Relaxed structures from a DFT study of interstitial H near the interface of amorphous HfO2 on amorphous Al2O3

They can include metastable forms and reference structures, such as a clean host or a free molecule. Learned potentials proposed many of the starting structures, and made any amorphous part.

A periodic cell (Al52HHf40O158, net moment 1 μB), relaxed in HSE06:
251
Lattice="11 0 0 0 11 0 0 0 23.3476" pbc="T T T"
Al 7.814 5.732 0.009
O 0.752 4.509 0.145
Hf 0.064 6.549 0.245
Hf 1.192 9.495 0.338
Hf 4.681 2.32 0.392
O 2.403 0.158 0.53
O 9.667 3.079 0.508
O 3.755 5.428 0.513
O 7.152 7.254 0.639
Hf 8.165 1.841 0.796
Hf 4.521 9.998 0.948
O 1.768 7.601 1.145
O 10.075 8.236 1.143
Hf 8.08 8.948 1.068
O 4.434 7.802 1.31
O 8.6 10.982 1.467
O 7.481 4.975 1.601
O 0.979 1.928 1.684
O 6.324 9.829 1.771
Hf 5.387 5.832 1.901
O 4.384 1.181 1.995
O 5.072 3.779 1.97
O 10.192 5.637 2.013
Hf 0.08 3.766 2.15
O 0.894 9.84 2.349
O 7.059 1.751 2.611
O 3.446 9.933 2.623
Hf 2.364 0.726 2.745
O 1.638 4.407 3.062
Hf 2.893 8.001 3.052
Hf 10.657 8.343 3.15
O 8.443 9.02 3.152
Hf 8.448 5.253 3.341
O 3.897 6.278 3.313
Hf 7.397 10.883 3.357
O 9.55 3.48 3.534
O 6.599 6.453 3.502
Hf 5.289 2.626 3.648
O 1.178 7.197 3.686
O 3.485 1.825 4.142
O 9.421 6.957 4.187
O 7.1 3.96 4.336
O 1.272 0.844 4.442
O 8.967 0.554 4.479
O 4.52 4.23 4.612
Hf 2.615 5.149 4.613
Hf 7.469 7.928 4.739
O 6.363 9.739 4.709
O 3.234 8.537 4.928
O 10.764 9.153 4.979
Hf 8.385 2.498 5.053
O 6.454 1.56 5.153
Hf 10.774 0.105 5.483
O 1.908 3.512 5.581
Hf 5.719 5.545 5.653
O 7.749 6.038 5.752
O 5.767 7.578 5.862
O 1.331 6.054 6.045
Hf 4.647 9.275 6.013
O 4.178 0.256 6.088
Hf 2.63 1.622 6.094
O 10.063 5.09 6.141
Hf 10.528 7.18 6.093
O 10.281 2.069 6.179
O 8.574 8.606 6.225
O 3.813 5.871 6.459
O 1.409 0.017 6.83
O 8.114 3.17 6.91
O 4.345 2.805 7.006
Hf 0.643 4.125 7.024
Hf 5.651 1.232 7.188
O 0.914 8.203 7.32
O 9.902 10.62 7.41
O 7.731 0.817 7.513
O 6.279 4.996 7.525
Hf 8.431 5.105 7.488
Hf 7.927 9.832 7.589
Hf 2.551 6.953 7.655
O 5.887 10.108 7.675
O 1.599 2.418 7.835
O 3.703 8.688 7.828
O 9.584 6.927 7.861
Hf 9.43 1.795 8.084
O 10.072 3.801 8.423
O 1.51 5.328 8.401
Hf 0.642 9.936 8.367
Hf 4.883 4.019 8.629
O 3.872 0.777 8.673
O 5.999 2.346 8.931
O 4.127 5.885 9.309
O 10.996 0.804 9.373
O 8.387 9.232 9.378
Hf 4.281 9.914 9.416
O 8.382 5.474 9.537
Hf 2.218 1.645 9.613
O 3.184 3.503 9.682
O 2.124 10.33 9.742
O 2.235 7.3 9.919
Hf 9.423 7.325 9.87
O 10.992 8.674 9.919
O 8.88 2.174 9.998
O 5.787 8.448 10.016
Hf 2.199 5.226 10.289
O 5.848 10.932 10.425
Hf 9.583 4.052 10.527
O 0.783 3.807 10.571
O 5.613 3.971 10.792
Hf 5.59 1.881 10.878
Hf 4.537 7.129 10.871
O 10.506 6.046 11.021
Hf 7.243 9.596 11.072
O 3.707 1.491 11.249
O 3.632 8.945 11.227
Hf 10.192 0.846 11.3
Hf 1.519 8.879 11.348
O 8.364 7.859 11.496
O 1.281 1.452 11.583
O 8.245 0.265 11.766
O 8.238 4.423 12.049
O 3.204 5.949 12.008
O 6.136 6.478 12.024
O 10.165 2.701 12.117
Al 6.508 4.735 12.059
O 10.988 10.113 12.103
Al 0.868 3.177 12.231
Al 2.733 1.208 12.731
O 6.464 2.065 12.697
Al 10.736 6.263 12.775
O 1.107 7.438 12.825
Al 7.476 7.311 12.973
O 6.827 9.076 12.997
O 0.633 4.769 13.113
O 2.125 10.458 13.221
Al 8.113 1.314 13.326
O 2.231 2.905 13.365
O 4.245 0.64 13.643
O 9.056 6.322 13.565
Al 2.729 6.6 13.627
O 9.82 0.724 13.674
O 6.565 4.572 13.852
Al 0.334 10.661 13.871
Al 8.356 4.526 13.97
O 3.528 8.189 13.995
Al 5.623 1.535 14.193
O 8.621 2.792 14.29
Al 3.574 10.016 14.261
O 7.012 0.455 14.52
O 4.361 5.854 14.478
Al 1.504 4.082 14.681
O 6.74 7.293 14.734
Al 6.822 9.689 14.663
O 0.858 1.192 14.883
Al 10.213 2.105 14.904
Al 4.879 7.52 15.013
Al 5.372 4.597 15.128
O 1.938 5.831 15.073
O 10.813 9.626 15.208
O 10.817 3.797 15.345
O 5.164 9.492 15.288
O 5.219 2.782 15.398
O 8.218 9.161 15.612
O 8.407 5.187 15.791
O 3.076 10.822 15.775
Al 8.199 7.282 15.873
Al 2.183 1.346 16.032
O 2.388 3.194 15.989
O 9.968 7.062 16.199
O 9.647 1.203 16.317
Al 9.313 10.406 16.342
Al 10.227 5.169 16.432
Al 0.038 8.441 16.499
O 4.297 7.33 16.674
Al 2.254 6.244 16.809
O 5.834 4.878 16.875
Al 4.334 10.305 17
Al 5.506 2.389 17.17
O 1.607 7.909 17.15
Al 7.618 4.666 17.332
O 5.313 0.711 17.373
O 7.244 2.85 17.365
O 0.707 5.49 17.35
O 7.351 7.151 17.468
Al 8.516 1.658 17.555
O 10.336 9.687 17.625
O 8.006 10.985 17.581
O 2.483 1.546 17.739
Al 2.521 3.384 17.782
Al 5.609 7.611 17.794
O 9.566 4.38 17.936
O 3.174 5.167 17.896
O 5.51 9.325 18.007
O 2.945 10.064 18.19
O 4.402 3.165 18.411
Al 4.885 4.978 18.446
Al 2.106 8.651 18.681
Al 6.84 10.28 18.653
O 1.144 3.531 18.943
Al 0.139 5.04 19.029
O 9.129 2.053 19.129
O 7.601 5.136 19.07
Al 2.679 0.504 19.238
O 5.305 6.579 19.156
Al 8.01 6.994 19.247
Al 10.684 10.371 19.225
O 0.852 0.625 19.541
O 9.726 6.886 19.497
O 7.65 8.895 19.455
Al 8.796 3.841 19.585
O 0.67 8.984 19.668
O 3.051 7.919 19.944
O 1.111 6.252 19.954
O 6.705 0.419 20.081
Al 0.992 2.295 20.192
O 2.744 1.988 20.273
O 5.329 4.451 20.28
Al 3.971 3.208 20.383
O 9.451 10.787 20.385
Al 8.254 1.284 20.52
O 10.244 4.234 20.544
Al 0.003 7.552 20.452
O 3.779 10.643 20.517
O 7.803 3.035 20.838
Al 2.689 6.304 20.766
Al 5.752 6.109 20.95
O 7.26 7.038 20.951
O 2.944 4.521 21.088
Al 3.982 8.897 21.125
Al 5.277 0.318 21.234
Al 7.254 8.77 21.164
O 5.077 2.224 21.377
O 5.661 9.388 21.53
Al 6.364 3.506 21.646
O 4.332 6.953 21.704
O 0.461 2.41 21.899
Al 9.543 10.645 22.127
O 0.082 8.076 22.163
O 8.48 1.025 22.299
Al 10.37 3.871 22.347
O 6.498 5.138 22.351
O 1.951 6.336 22.42
O 8.388 9.324 22.417
O 9.464 5.548 22.727
O 3.131 8.97 22.767
Al 2.48 4.532 22.858
O 0.074 10.954 22.889
O 5.147 0.413 23.014
H 4.63 4.376 23.031
O 2.775 2.774 23.213
Al 1.323 1.545 23.284
O 6.628 2.728 23.287
Al 3.32 7.166 23.338

A periodic cell (Al52HHf40O158, net moment 1 μB), relaxed in HSE06:
251
Lattice="11 0 0 0 11 0 0 0 23.3476" pbc="T T T"
Al 3.31 7.172 0.022
O 0.763 4.523 0.148
Hf 0.05 6.552 0.241
Hf 4.705 2.301 0.443
Hf 1.179 9.49 0.365
O 9.673 3.083 0.51
O 3.766 5.464 0.524
O 2.424 0.134 0.619
O 7.152 7.276 0.6
Hf 8.175 1.846 0.804
Hf 4.504 10.004 0.995
O 10.082 8.256 1.145
Hf 8.077 8.956 1.079
O 1.75 7.6 1.161
O 4.415 7.843 1.336
O 8.605 10.992 1.474
O 7.463 4.987 1.582
O 1.012 1.944 1.659
O 6.327 9.842 1.78
Hf 5.336 5.815 1.873
O 4.411 1.159 2.011
O 5.062 3.759 1.961
O 10.189 5.647 2.007
Hf 0.085 3.768 2.142
O 0.909 9.824 2.383
O 7.059 1.76 2.612
O 3.467 9.946 2.702
Hf 2.358 0.729 2.77
O 1.633 4.406 3.069
Hf 2.88 8.015 3.079
Hf 10.652 8.323 3.157
O 8.44 9.025 3.157
Hf 8.429 5.258 3.317
O 3.883 6.286 3.317
Hf 7.391 10.89 3.365
O 9.543 3.483 3.52
O 6.595 6.457 3.496
Hf 5.295 2.635 3.672
O 1.171 7.18 3.705
O 3.485 1.836 4.146
O 9.409 6.952 4.188
O 7.096 3.964 4.335
O 8.965 0.56 4.482
O 1.257 0.862 4.451
O 4.515 4.242 4.605
Hf 2.601 5.164 4.615
Hf 7.458 7.926 4.735
O 6.354 9.743 4.71
O 3.211 8.505 4.972
O 10.759 9.15 4.98
Hf 8.393 2.507 5.05
O 6.455 1.561 5.153
Hf 10.766 0.102 5.489
O 1.903 3.522 5.587
Hf 5.713 5.554 5.653
O 7.738 6.049 5.765
O 5.756 7.585 5.863
Hf 4.637 9.281 6.018
O 4.17 0.261 6.087
Hf 2.623 1.633 6.102
O 10.057 5.095 6.147
O 1.323 6.059 6.056
Hf 10.518 7.185 6.098
O 10.275 2.071 6.181
O 8.567 8.611 6.222
O 3.809 5.863 6.472
O 1.404 0.022 6.832
O 8.11 3.174 6.909
O 4.339 2.809 7.001
Hf 0.639 4.137 7.03
Hf 5.645 1.235 7.192
O 0.905 8.209 7.325
O 9.896 10.623 7.412
O 7.723 0.82 7.519
O 6.273 4.999 7.526
Hf 8.422 5.111 7.49
Hf 7.921 9.834 7.589
Hf 2.547 6.962 7.654
O 5.88 10.112 7.674
O 1.595 2.427 7.839
O 3.7 8.695 7.838
O 9.576 6.935 7.865
Hf 9.422 1.801 8.085
O 10.067 3.806 8.425
O 1.506 5.34 8.409
Hf 0.638 9.942 8.371
Hf 4.872 4.03 8.624
O 3.867 0.785 8.672
O 5.99 2.357 8.929
O 4.122 5.893 9.314
O 10.99 0.811 9.374
O 8.381 9.238 9.38
Hf 4.278 9.924 9.421
O 8.379 5.481 9.54
Hf 2.214 1.653 9.616
O 3.18 3.51 9.687
O 2.12 10.339 9.746
O 2.232 7.31 9.928
Hf 9.419 7.333 9.873
O 10.988 8.683 9.924
O 8.874 2.182 9.999
O 5.783 8.459 10.02
Hf 2.195 5.237 10.294
O 5.848 10.944 10.423
Hf 9.582 4.059 10.526
O 0.78 3.814 10.571
O 5.612 3.983 10.791
Hf 5.589 1.894 10.877
Hf 4.533 7.139 10.873
O 10.507 6.055 11.022
Hf 7.24 9.605 11.074
O 3.707 1.496 11.25
O 3.63 8.956 11.233
Hf 10.187 0.853 11.3
Hf 1.516 8.889 11.351
O 8.364 7.87 11.501
O 1.278 1.46 11.583
O 8.242 0.274 11.768
O 8.239 4.432 12.048
O 3.205 5.959 12.015
O 6.135 6.492 12.024
O 10.162 2.708 12.118
Al 6.51 4.749 12.053
O 10.983 10.122 12.107
Al 0.864 3.185 12.23
Al 2.731 1.217 12.73
O 6.461 2.076 12.697
Al 10.737 6.273 12.775
O 1.107 7.449 12.83
Al 7.475 7.322 12.978
O 6.825 9.087 13.002
O 0.631 4.777 13.113
O 2.122 10.469 13.219
Al 8.111 1.328 13.326
O 2.229 2.913 13.363
O 9.059 6.33 13.566
Al 2.732 6.615 13.631
O 4.238 0.655 13.653
O 9.816 0.734 13.677
O 6.57 4.595 13.847
Al 0.33 10.672 13.871
Al 8.358 4.54 13.966
O 3.528 8.204 14.003
Al 5.62 1.549 14.195
O 8.62 2.806 14.291
Al 3.568 10.028 14.263
O 7.011 0.47 14.522
O 4.361 5.876 14.488
Al 1.505 4.092 14.677
O 6.742 7.305 14.742
Al 6.824 9.705 14.666
O 0.854 1.203 14.883
Al 10.209 2.115 14.906
Al 4.883 7.539 15.023
Al 5.379 4.62 15.124
O 1.936 5.842 15.073
O 10.812 9.637 15.211
O 10.819 3.806 15.345
O 5.167 9.508 15.294
O 5.221 2.811 15.384
O 8.217 9.174 15.617
O 8.411 5.2 15.793
O 3.063 10.818 15.777
Al 8.199 7.295 15.882
Al 2.187 1.355 16.022
O 2.392 3.205 15.982
O 9.97 7.075 16.202
O 9.635 1.209 16.315
Al 9.317 10.413 16.345
Al 10.229 5.178 16.431
Al 0.042 8.452 16.501
O 4.315 7.359 16.687
Al 2.247 6.255 16.808
O 5.844 4.891 16.873
Al 4.348 10.314 16.99
Al 5.502 2.414 17.153
O 1.613 7.923 17.15
O 5.29 0.743 17.324
Al 7.627 4.666 17.33
O 7.243 2.855 17.363
O 0.705 5.505 17.351
O 7.36 7.169 17.484
Al 8.507 1.658 17.558
O 10.343 9.699 17.629
O 8.011 10.981 17.603
O 2.474 1.56 17.728
Al 2.526 3.397 17.775
Al 5.621 7.636 17.811
O 9.573 4.379 17.931
O 3.179 5.184 17.886
O 5.532 9.354 18.023
O 2.964 10.073 18.195
O 4.401 3.183 18.401
Al 4.891 4.998 18.436
Al 2.116 8.662 18.681
Al 6.878 10.26 18.696
O 1.156 3.552 18.943
Al 0.145 5.058 19.031
O 9.131 2.055 19.127
O 7.616 5.134 19.068
Al 2.681 0.522 19.213
O 5.313 6.593 19.167
Al 10.694 10.384 19.228
Al 8.016 6.977 19.264
O 0.859 0.644 19.539
O 9.738 6.872 19.501
O 7.666 8.873 19.497
Al 8.816 3.844 19.578
O 0.676 8.994 19.668
O 3.056 7.935 19.949
O 1.126 6.261 19.957
O 6.711 0.437 20.09
O 2.759 2.02 20.238
Al 0.994 2.317 20.193
O 5.358 4.451 20.257
Al 3.989 3.234 20.375
O 9.463 10.796 20.393
Al 8.271 1.288 20.527
O 10.26 4.236 20.541
Al 0.011 7.558 20.451
O 3.771 10.667 20.535
Al 2.696 6.323 20.781
O 7.837 3.046 20.851
Al 5.729 6.104 20.971
O 7.264 7.001 20.985
O 2.994 4.546 21.119
Al 3.979 8.898 21.147
Al 7.253 8.737 21.202
Al 5.288 0.321 21.251
O 5.071 2.258 21.407
O 5.664 9.397 21.51
Al 6.39 3.501 21.634
O 4.33 6.984 21.712
H 2.383 0.662 21.756
O 0.479 2.434 21.904
Al 9.548 10.645 22.138
O 0.065 8.077 22.161
O 8.484 1.027 22.306
Al 10.379 3.878 22.351
O 6.407 5.111 22.391
O 1.948 6.357 22.425
O 8.389 9.331 22.427
O 9.445 5.54 22.724
O 3.117 8.982 22.781
Al 2.516 4.579 22.894
O 0.074 10.949 22.913
O 5.139 0.403 23.026
O 2.846 2.819 23.231
Al 1.382 1.538 23.254
O 6.626 2.732 23.29
Al 7.778 5.737 23.329

A periodic cell (Al104HHf80O316, charge +1), relaxed in HSE06:
501
Lattice="11 11 0 -11 11 0 0 0 23.3476" pbc="T T T"
Al 3.317 7.152 0.007
Al 3.301 18.148 0.076
O 0.767 4.507 0.158
Hf 0.061 6.546 0.241
O 0.764 15.52 0.152
Hf 1.192 9.503 0.343
Hf 0.04 17.549 0.261
Hf 4.698 13.29 0.441
Hf 1.174 20.503 0.35
O -1.323 3.056 0.527
O 3.773 5.442 0.514
O -3.806 7.297 0.545
O -8.596 11.172 0.453
O 2.413 11.17 0.522
Hf -6.3 13.268 0.453
O -1.324 14.072 0.503
O 3.761 16.442 0.542
O 7.124 7.23 0.624
Hf 8.166 12.826 0.806
Hf -2.841 12.853 0.791
Hf -6.467 9.982 1.033
Hf 4.516 9.987 0.956
O 1.75 7.603 1.146
O -0.915 8.242 1.144
Hf 8.048 8.923 1.073
Hf -2.896 8.959 1.08
O 1.745 18.61 1.176
O -0.959 19.215 1.152
O 4.426 7.811 1.32
O -6.568 7.803 1.376
O -2.406 11.001 1.452
O 8.588 10.966 1.461
O -3.55 5.009 1.591
O -3.542 15.942 1.576
O 1.008 1.948 1.694
O 1.005 12.945 1.679
O -4.665 9.806 1.818
O 6.313 9.816 1.788
Hf -5.668 5.783 1.899
Hf 5.347 5.804 1.857
O -0.825 5.637 1.998
O -6.617 12.082 1.983
O 4.396 12.137 2.001
O -5.955 14.718 1.953
O 5.052 14.738 1.973
O -0.83 16.619 2.002
Hf 0.073 3.783 2.164
Hf 0.078 14.768 2.16
O 0.879 9.869 2.343
O 0.823 20.907 2.322
O -7.635 9.911 2.639
O 3.424 9.921 2.619
O -3.974 12.745 2.581
O 7.049 12.743 2.606
Hf -8.661 11.728 2.764
Hf 2.351 11.713 2.753
O 1.627 4.419 3.076
Hf 2.9 7.986 3.054
O 1.621 15.425 3.081
Hf 2.875 18.97 3.1
Hf -0.336 8.353 3.154
O -2.54 9.041 3.161
O 8.434 9.026 3.157
Hf -0.378 19.392 3.155
Hf -2.574 5.265 3.335
O 3.895 6.26 3.307
Hf -2.572 16.255 3.315
O 3.878 17.247 3.345
Hf -3.6 10.898 3.377
Hf 7.392 10.88 3.367
O -1.459 3.492 3.537
O -4.412 6.462 3.501
O -1.457 14.479 3.531
O -4.397 17.447 3.483
O 1.177 7.201 3.689
Hf -5.691 13.634 3.683
Hf 5.293 13.606 3.676
O 1.13 18.242 3.709
O -7.505 12.821 4.125
O 3.483 12.813 4.14
O -1.581 6.961 4.175
O -1.589 17.959 4.173
O -3.908 3.957 4.329
O -3.905 14.95 4.333
O 1.267 11.843 4.446
O -2.02 11.573 4.473
O 8.97 11.565 4.475
O -9.726 11.857 4.453
Hf 2.615 5.153 4.624
O -6.476 15.23 4.612
O 4.529 15.208 4.627
Hf 2.624 16.107 4.645
Hf -3.532 7.93 4.732
Hf 7.463 7.916 4.735
O -4.632 9.744 4.718
O 6.361 9.736 4.715
O 3.24 8.525 4.927
O -7.765 8.519 4.961
O -0.232 9.157 4.982
O -0.256 20.177 4.989
O -4.522 12.544 5.141
Hf -2.594 13.511 5.067
Hf 8.388 13.507 5.054
O 6.46 12.55 5.152
Hf -0.228 11.106 5.49
Hf 10.769 11.12 5.495
O 1.915 3.51 5.583
Hf -5.275 5.549 5.649
O 1.898 14.484 5.59
O -3.246 6.034 5.74
Hf -5.28 16.545 5.659
O -3.252 17.031 5.752
O -5.225 7.581 5.872
O 5.764 7.572 5.862
O 1.327 6.054 6.046
Hf -6.346 9.275 6.03
Hf 4.647 9.27 6.016
O 1.337 17.039 6.045
O -0.938 5.092 6.143
Hf -0.478 7.181 6.093
O -6.811 11.258 6.08
O 4.183 11.25 6.086
Hf -8.361 12.624 6.101
Hf 2.632 12.608 6.109
O -0.935 16.082 6.14
Hf -0.464 18.171 6.076
O -0.717 2.082 6.185
O -2.422 8.604 6.222
O 8.567 8.596 6.224
O -0.717 13.072 6.193
O 3.812 5.864 6.464
O 3.819 16.857 6.468
O -9.585 11.021 6.83
O 1.41 11.012 6.832
O -2.892 3.17 6.91
O -2.889 14.172 6.921
Hf 0.64 4.121 7.021
O -6.645 13.804 6.997
O 4.345 13.799 7.008
Hf 0.64 15.12 7.036
Hf -5.345 12.228 7.2
Hf 5.65 12.226 7.199
O 0.907 8.203 7.321
O 0.921 19.201 7.306
O -1.099 10.62 7.413
O 9.902 10.622 7.407
O -4.718 5 7.521
Hf -2.57 5.106 7.488
O -3.268 11.815 7.519
O 7.729 11.815 7.513
O -4.72 16 7.532
Hf -2.567 16.111 7.49
Hf -3.07 9.828 7.589
Hf 7.928 9.827 7.584
Hf 2.543 6.953 7.658
O -5.11 10.107 7.68
O 5.887 10.103 7.677
Hf 2.554 17.954 7.654
O 1.608 2.418 7.834
O -7.29 8.687 7.84
O 3.701 8.685 7.829
O 1.6 13.413 7.845
O -1.423 6.929 7.861
O -1.402 17.924 7.854
Hf -1.578 1.798 8.088
Hf -1.573 12.795 8.098
O -0.934 3.804 8.421
O 1.518 5.316 8.397
Hf 0.638 9.936 8.37
O -0.926 14.803 8.429
O 1.516 16.33 8.404
Hf 0.645 20.932 8.361
Hf -6.12 15.023 8.627
Hf 4.885 15.023 8.627
O -7.121 11.776 8.663
O 3.873 11.774 8.667
O 6.001 13.349 8.933
O -5.002 13.351 8.932
O 4.124 5.883 9.31
O 4.137 16.887 9.317
O -0.008 0.804 9.367
O -2.615 9.235 9.381
O 8.39 9.232 9.374
Hf -6.711 9.917 9.426
Hf 4.284 9.912 9.414
O -0.009 11.805 9.379
O -2.624 5.476 9.538
O -2.613 16.483 9.538
Hf -8.778 12.639 9.608
Hf 2.225 12.646 9.618
O 3.188 3.495 9.696
O -8.873 10.332 9.737
O 2.123 10.334 9.742
O 3.188 14.506 9.68
Hf -1.586 7.329 9.87
O 2.218 7.297 9.905
O -0.015 8.68 9.92
Hf -1.573 18.331 9.866
O 2.238 18.303 9.92
O -0.002 19.677 9.913
O -2.125 2.178 9.998
O -5.206 8.455 10.026
O 5.79 8.451 10.011
O -2.119 13.184 10.008
Hf 2.196 5.227 10.288
Hf 2.21 16.232 10.291
O -5.14 10.942 10.421
O 5.847 10.934 10.424
Hf -1.42 4.057 10.526
Hf -1.409 15.064 10.533
O 0.772 3.81 10.558
O 0.788 14.825 10.58
O -5.38 14.979 10.793
O 5.618 14.974 10.796
Hf -6.453 7.132 10.877
Hf 4.546 7.128 10.864
Hf -5.407 12.89 10.879
Hf 5.601 12.884 10.88
O -0.501 6.052 11.016
O -0.493 17.058 11.03
Hf -3.751 9.606 11.08
Hf 7.245 9.598 11.068
O -7.364 8.947 11.231
O 3.627 8.938 11.218
O -7.283 12.461 11.249
O 3.715 12.501 11.247
Hf -0.81 0.844 11.291
Hf 1.514 8.883 11.336
Hf -0.804 11.859 11.308
Hf 1.525 19.882 11.343
O -2.634 7.868 11.504
O -2.63 18.866 11.496
O 1.28 1.451 11.571
O 1.287 12.468 11.585
O -2.751 11.274 11.776
O 8.244 11.268 11.761
O 3.204 5.965 12.001
O -4.86 6.481 12.036
O 6.142 6.489 12.018
O 3.212 16.959 12.019
O -0.836 2.694 12.118
O -2.759 4.428 12.056
Al -4.49 4.737 12.065
O -0.004 10.126 12.105
O -0.827 13.716 12.124
O -2.753 15.436 12.052
Al -4.481 15.747 12.054
O -0.013 21.113 12.097
Al 0.864 3.178 12.212
Al 0.875 14.193 12.239
Al -8.274 12.213 12.723
Al 2.741 12.224 12.731
O -4.542 13.07 12.701
O 6.475 13.073 12.7
Al -0.269 6.277 12.767
O 1.103 7.452 12.815
Al -0.258 17.278 12.781
O 1.115 18.451 12.833
Al -3.522 7.32 12.98
O -4.177 9.084 13.007
O 6.828 9.083 12.995
Al -3.52 18.321 12.973
O 0.625 4.779 13.09
O 0.642 15.786 13.128
O -8.869 10.448 13.21
O 2.128 10.487 13.235
O 2.245 2.93 13.321
Al -2.885 12.329 13.331
Al 8.118 12.314 13.325
O 2.236 13.916 13.375
O -1.943 6.331 13.571
Al 2.731 6.636 13.608
O 4.257 11.653 13.635
O -1.938 17.337 13.576
Al 2.73 17.615 13.635
O -6.792 11.675 13.703
O -1.173 11.742 13.677
O 9.811 11.71 13.68
O -4.422 15.604 13.848
O -4.433 4.569 13.861
Al 0.341 10.68 13.873
Al 0.334 21.655 13.855
Al -2.64 4.529 13.967
O -7.459 8.195 14.015
O 3.528 8.219 13.99
Al -2.636 15.544 13.972
Al -5.379 12.55 14.203
Al 5.633 12.542 14.191
O -2.372 2.795 14.292
Al -7.441 10.018 14.281
Al 3.581 10.041 14.261
O -2.375 13.81 14.293
O 4.363 5.885 14.466
O -3.987 11.469 14.524
O 7.016 11.46 14.526
O 4.364 16.859 14.51
Al 1.514 4.12 14.631
O -4.256 7.301 14.748
O 6.742 7.308 14.739
Al -4.176 9.705 14.669
Al 6.831 9.692 14.662
Al 1.511 15.105 14.691
O 0.877 1.214 14.808
Al -0.778 2.108 14.887
O 0.856 12.207 14.904
Al -0.784 13.124 14.909
O 1.932 5.869 15.041
Al -6.111 7.523 15.032
Al 4.881 7.546 15.005
Al -5.627 15.629 15.111
Al 5.376 15.593 15.139
O 1.942 16.861 15.091
O -0.189 9.641 15.206
O -0.162 20.637 15.22
O -0.161 3.8 15.329
O -5.83 9.514 15.313
O 5.171 9.503 15.291
O -5.77 13.828 15.371
O 5.223 13.772 15.415
O -0.175 14.815 15.361
O -2.781 9.173 15.619
O 8.232 9.162 15.604
O -2.574 5.185 15.792
O -7.967 10.783 15.81
O 3.1 10.854 15.779
O -2.583 16.206 15.803
O 2.442 3.243 15.904
Al -2.794 7.293 15.878
Al -8.78 12.386 15.918
Al -2.789 18.287 15.871
Al 2.192 12.369 16.036
O 2.4 14.216 15.994
O -1.028 7.073 16.206
O -1.014 18.077 16.207
Al -1.676 10.42 16.331
Al 9.332 10.401 16.331
O -1.369 12.216 16.311
O 9.674 12.198 16.31
Al -0.752 5.17 16.415
Al -0.754 16.193 16.444
Al 0.041 8.456 16.494
Al 0.064 19.45 16.513
O 4.282 7.337 16.663
O -6.682 7.371 16.704
Al 2.285 6.292 16.769
Al 2.278 17.276 16.828
O -5.176 15.873 16.879
O 5.858 15.887 16.877
Al -6.63 10.326 16.994
Al 4.335 10.307 17.005
O 1.61 7.934 17.143
Al -5.498 13.449 17.139
Al 5.516 13.37 17.181
O 1.643 18.956 17.194
Al -3.363 4.636 17.315
O 0.736 5.503 17.317
O -5.745 11.783 17.275
O 7.256 13.834 17.349
Al -3.387 15.702 17.338
O 5.345 11.69 17.43
O -3.754 13.876 17.375
O 0.731 16.525 17.364
O -3.631 7.169 17.485
Al 8.528 12.642 17.539
O -3.654 18.142 17.467
O -0.658 9.704 17.622
O -2.99 10.987 17.592
O 8.019 10.971 17.581
O -8.633 12.627 17.625
Al -2.497 12.667 17.55
O -0.662 20.679 17.633
Al 2.49 3.463 17.698
O 2.504 12.563 17.743
Al -5.366 7.639 17.819
Al 5.599 7.601 17.792
Al 2.549 14.401 17.783
O -1.392 4.36 17.927
O 3.184 5.197 17.85
O 3.2 16.188 17.906
O 5.495 9.311 18.001
O -1.398 15.419 17.958
O -5.447 9.366 18.05
O 2.942 10.077 18.193
O -7.988 10.141 18.307
Al 4.867 4.974 18.442
O -6.652 14.164 18.395
O 4.418 14.173 18.405
Al 4.913 15.989 18.445
Al 6.804 10.305 18.638
Al 2.108 8.66 18.681
Al -4.052 10.215 18.708
Al 2.134 19.701 18.728
O 1.193 3.589 18.933
Al 0.149 5.084 19
Al -8.523 11.644 19.047
O 1.182 14.552 18.956
Al 0.168 16.047 19.032
O -1.883 2.031 19.123
O -3.365 5.104 19.051
O -1.851 13.072 19.11
O -3.381 16.152 19.08
O -5.668 6.592 19.175
O 5.292 6.566 19.156
Al -2.949 6.935 19.242
Al -0.298 10.386 19.22
Al 2.694 11.517 19.24
Al -0.366 21.38 19.227
Al -2.997 18.013 19.259
O -1.223 6.78 19.489
O -3.243 8.842 19.488
O 7.599 8.901 19.462
O 0.87 11.637 19.546
O -10.267 11.72 19.477
O -1.284 17.964 19.527
Al -2.163 3.813 19.57
Al -2.179 14.861 19.576
O 0.658 8.978 19.66
O 0.695 20.049 19.705
O 1.146 6.249 19.949
O 3.05 7.931 19.946
O -7.929 7.938 19.982
O 1.111 17.281 19.966
O -4.259 11.423 20.068
O 6.686 11.439 20.085
Al 0.909 2.398 20.201
Al 1.016 13.308 20.197
O -8.306 12.941 20.251
O 2.766 13.002 20.278
Al -7.054 14.175 20.348
O -5.668 15.415 20.251
O 5.364 15.442 20.258
Al 0.025 7.534 20.447
O -1.534 10.812 20.378
O 9.42 10.768 20.406
Al 3.989 14.223 20.386
O -0.681 4.128 20.533
O 3.778 10.654 20.528
Al -2.704 12.304 20.505
Al 8.248 12.271 20.524
O -0.732 15.24 20.548
Al 0.01 18.593 20.468
Al 2.711 6.303 20.776
O -7.29 10.651 20.785
O -3.176 14.043 20.825
Al 2.681 17.306 20.786
O 7.848 14.041 20.854
Al -5.24 6.08 20.966
Al 5.733 6.087 20.952
O -3.7 6.971 20.96
O -3.758 18.021 20.968
O 2.974 4.503 21.109
Al 3.973 8.901 21.134
O 2.995 15.545 21.123
Al -3.682 8.699 21.187
Al -6.95 8.752 21.232
Al 7.229 8.758 21.172
Al -5.59 11.298 21.288
Al 5.276 11.319 21.251
O -5.29 9.38 21.392
H -7.869 11.048 21.447
O -5.941 13.196 21.37
O 5.075 13.261 21.424
O 5.647 9.392 21.548
Al -4.634 14.484 21.602
Al 6.402 14.49 21.646
O -6.633 6.96 21.735
O 4.325 6.953 21.696
O 0.49 2.406 21.938
O 0.495 13.423 21.907
Al -1.451 10.663 22.124
O 0.06 8.054 22.151
Al 9.512 10.627 22.151
O 0.092 19.095 22.185
O -2.523 12.038 22.288
O 8.455 12.016 22.305
Al -0.623 3.859 22.376
O -4.574 5.104 22.388
O 1.951 6.334 22.419
O -2.596 9.342 22.419
O 8.361 9.305 22.429
Al -0.613 14.878 22.354
O -4.576 16.094 22.359
O 1.961 17.358 22.437
O -1.544 5.508 22.708
O -1.553 16.541 22.725
O -7.824 8.95 22.824
O 3.123 8.966 22.774
Al 2.519 4.561 22.89
O 0.081 10.954 22.88
Al 2.514 15.57 22.9
O 0.049 21.939 22.891
O -5.784 11.352 23.041
O 5.166 11.408 23.029
O -8.153 13.797 23.225
O 2.836 13.811 23.228
Al 1.341 1.578 23.309
Al -3.208 5.732 23.331
Al 1.359 12.568 23.286
O -4.399 13.718 23.258
O 6.625 13.739 23.307
Al -3.224 16.708 23.328
